Relaxed structures from a DFT study of a free-standing (100) film of 6 cation layers cut from polar orthorhombic (Pca21) ZrO2; polar axis c, 1×2 cell, bare, doped with 1 Ge for Zr per 51 Å² cell

They can include metastable forms, forms that only their symmetry keeps from distorting, and reference structures, such as a clean host or a free molecule. Many lattices were held, and may come from another functional. Learned potentials proposed many of the starting structures, and made any amorphous part.

A film (1 Ge, 48 O and 23 Zr atoms), relaxed in r2SCAN+rVV10:
72
Lattice="5.0622 0 0 0 10.1693 0 0 0 29.3" pbc="T T F"
O 2.494 2.494 6.98
O 2.488 7.572 6.991
O 0.004 0.083 7.125
O 0.001 5.167 7.142
Zr 1.294 3.772 7.917
Zr 1.287 8.859 7.916
Zr 3.757 1.282 8.051
Zr 3.753 6.366 8.065
O 4.878 2.795 8.8
O 4.871 7.884 8.798
O 2.435 5.05 9.007
O 2.439 10.136 8.99
O 2.434 2.519 9.586
O 2.431 7.602 9.604
O 4.854 0.314 9.838
O 4.847 5.408 9.863
Zr 3.736 3.786 10.532
Zr 3.742 8.871 10.53
Zr 1.311 1.258 10.772
Zr 1.311 6.341 10.795
O 0.262 2.935 11.449
O 0.263 8.021 11.45
O 2.66 5.064 11.778
O 2.659 10.151 11.753
O 2.672 2.529 12.18
O 2.67 7.61 12.215
O 0.264 0.409 12.522
O 0.265 5.503 12.56
Zr 1.333 3.788 13.177
Zr 1.325 8.871 13.179
Zr 3.734 1.255 13.44
Zr 3.724 6.333 13.481
O 4.78 2.974 14.094
O 4.778 8.051 14.099
O 2.381 10.162 14.424
O 2.372 5.074 14.475
O 2.379 2.54 14.806
O 2.377 7.611 14.873
O 4.779 0.411 15.174
O 4.768 5.531 15.245
Zr 3.705 3.807 15.84
Zr 3.741 8.867 15.837
Zr 1.333 1.247 16.055
Zr 1.325 6.34 16.172
O 0.23 2.934 16.748
O 0.275 8.059 16.793
O 2.677 0.002 17.022
O 2.645 5.053 17.133
O 2.623 2.512 17.483
O 2.66 7.587 17.613
O 0.315 0.416 17.809
O 0.247 5.468 17.902
Zr 1.266 3.762 18.506
Zr 1.313 8.933 18.546
Zr 3.758 1.241 18.661
Zr 3.726 6.299 18.858
O 4.697 2.927 19.387
O 4.975 7.845 19.527
O 2.85 9.857 19.52
O 2.435 4.939 19.74
O 2.305 2.305 20.259
O 0.187 0.195 20.417
O 2.595 7.473 20.475
O 4.847 5.262 20.614
Zr 3.715 3.695 21.212
Zr 3.885 8.951 21.201
Ge 1.284 1.255 21.359
Zr 1.302 6.257 21.439
O 0.106 2.422 22.034
O 2.49 0.178 22.096
O 0.071 7.719 22.2
O 2.475 4.875 22.32

A film (1 Ge, 48 O and 23 Zr atoms), relaxed in r2SCAN+rVV10:
72
Lattice="5.0622 0 0 0 10.1693 0 0 0 29" pbc="T T F"
O 5.045 0.089 6.989
O 2.515 2.629 6.989
O 5.046 5.17 6.981
O 2.513 7.716 6.981
Zr 3.78 1.36 7.932
Zr 1.248 3.903 7.929
Zr 3.78 6.444 7.92
Zr 1.25 8.986 7.929
O 2.514 0.089 8.873
O 5.05 2.627 8.873
O 2.521 5.171 8.86
O 5.043 7.714 8.86
O 5.047 0.085 9.607
O 2.518 2.63 9.607
O 5.056 5.166 9.598
O 2.51 7.718 9.598
Zr 1.251 1.357 10.578
Zr 3.787 3.902 10.577
Zr 1.252 6.441 10.577
Zr 3.778 8.982 10.578
O 2.522 0.096 11.586
O 5.05 2.627 11.586
O 2.54 5.19 11.565
O 5.036 7.704 11.566
O 5.054 0.086 12.202
O 2.52 2.637 12.203
O 0.001 5.168 12.196
O 2.514 7.725 12.197
Zr 3.782 1.358 13.214
Zr 1.232 3.877 13.209
Zr 3.784 6.442 13.194
Zr 1.271 9.008 13.207
O 2.548 0.069 14.239
O 5.029 2.636 14.239
O 2.488 5.172 14.196
O 0.029 7.702 14.196
O 0.008 0.103 14.811
O 2.508 2.6 14.812
O 4.986 5.193 14.816
O 2.595 7.678 14.818
Zr 3.726 3.908 15.82
Zr 1.257 6.437 15.773
Zr 3.851 8.967 15.82
Zr 1.257 1.352 15.884
O 0.022 2.754 16.845
O 2.218 4.942 16.756
O 0.298 7.933 16.756
O 2.493 10.12 16.845
O 0.023 0.156 17.457
O 2.491 2.549 17.457
O 4.837 5.332 17.499
O 2.741 7.543 17.501
Zr 3.789 1.353 18.439
Zr 1.245 3.957 18.441
Ge 3.789 6.437 18.442
Zr 1.271 8.918 18.441
O 2.701 5.334 19.328
O 4.878 7.539 19.329
O 2.514 0.134 19.409
O 0 2.572 19.408
O 2.475 2.746 20.12
O 0.039 10.128 20.12
O 0.246 4.974 20.197
O 2.27 7.9 20.198
Zr 1.257 1.353 21.021
Zr 3.848 3.884 21.073
Zr 1.257 6.438 21.107
Zr 3.728 8.991 21.074
O 2.547 0.155 22.019
O 5.03 2.55 22.018
O 2.623 5.217 21.988
O 4.954 7.659 21.989

A film (1 Ge, 48 O and 23 Zr atoms), relaxed in r2SCAN+rVV10:
72
Lattice="5.0622 0 0 0 10.1693 0 0 0 29" pbc="T T F"
O 5.059 0.107 7.001
O 2.515 2.66 6.978
O 5.025 5.144 6.977
O 2.484 7.699 7.001
Zr 3.782 1.389 7.903
Zr 3.76 6.417 7.902
Zr 1.239 3.903 7.952
Zr 1.241 8.988 7.961
O 2.566 0.098 8.847
O 4.978 7.708 8.846
O 5.058 2.598 8.888
O 2.482 5.209 8.886
O 0.085 0.019 9.636
O 2.504 2.677 9.594
O 5.037 5.131 9.593
O 2.396 7.788 9.636
Zr 3.772 8.987 10.544
Zr 1.303 1.356 10.575
Zr 3.772 3.903 10.634
Zr 1.178 6.449 10.574
O 2.795 0.308 11.51
O 4.75 7.498 11.51
O 4.989 2.489 11.592
O 2.556 5.317 11.591
O 2.52 2.717 12.185
O 5.026 5.089 12.183
O 2.301 7.889 12.27
O 0.183 10.086 12.271
Zr 3.771 1.312 13.196
Zr 1.241 3.902 13.193
Zr 3.774 6.492 13.195
Ge 1.242 8.987 13.199
O 0.188 7.892 14.141
O 2.296 10.081 14.142
O 5.026 2.718 14.208
O 2.52 5.086 14.207
O 2.557 2.484 14.772
O 4.99 5.318 14.771
O 4.745 0.31 14.864
O 2.801 7.493 14.863
Zr 1.184 1.35 15.807
Zr 3.773 3.902 15.75
Zr 1.301 6.453 15.806
Zr 3.773 8.986 15.844
O 2.441 0.059 16.797
O 5.024 2.649 16.814
O 2.518 5.15 16.813
O 0.041 7.741 16.796
O 2.484 2.619 17.406
O 5.057 5.18 17.405
O 5.004 0.081 17.451
O 2.54 7.719 17.451
Zr 3.753 1.378 18.426
Zr 1.239 3.899 18.418
Zr 3.788 6.42 18.426
Zr 1.24 8.984 18.436
O 2.511 0.092 19.403
O 5.038 2.623 19.4
O 2.503 5.175 19.4
O 5.031 7.707 19.402
O 2.507 2.63 20.123
O 5.034 5.167 20.122
O 5.05 0.074 20.153
O 2.492 7.723 20.152
Zr 1.244 1.356 21.076
Zr 3.772 3.898 21.072
Zr 1.237 6.439 21.075
Zr 3.771 8.983 21.082
O 2.513 0.095 22.023
O 5.039 2.632 22.015
O 2.503 5.163 22.015
O 5.03 7.7 22.022
